Relaxed crystal structures

SnTa2F12 (P213), relaxed in r2SCAN:
{"group": "P2_13", "cell": {"a": 9.777}, "sites": [["Sn", "4a", 0.0289, 0.0289, 0.0289], ["Ta", "4a", 0.2271, 0.2271, 0.2271], ["Ta", "4a", 0.7798, 0.7798, 0.7798], ["F", "12b", 0.3741, 0.3298, 0.1557], ["F", "12b", 0.6308, 0.6623, 0.8396], ["F", "12b", 0.0793, 0.1034, 0.2725], ["F", "12b", 0.9215, 0.8922, 0.7151]]}

Sn(AsF6)2 (P213), relaxed in r2SCAN:
{"group": "P2_13", "cell": {"a": 9.414}, "sites": [["Sn", "4a", 0.0242, 0.0242, 0.0242], ["As", "4a", 0.2241, 0.2241, 0.2241], ["As", "4a", 0.7797, 0.7797, 0.7797], ["F", "12b", 0.3619, 0.328, 0.1614], ["F", "12b", 0.6371, 0.6697, 0.8354], ["F", "12b", 0.085, 0.1104, 0.2769], ["F", "12b", 0.9138, 0.886, 0.716]]}
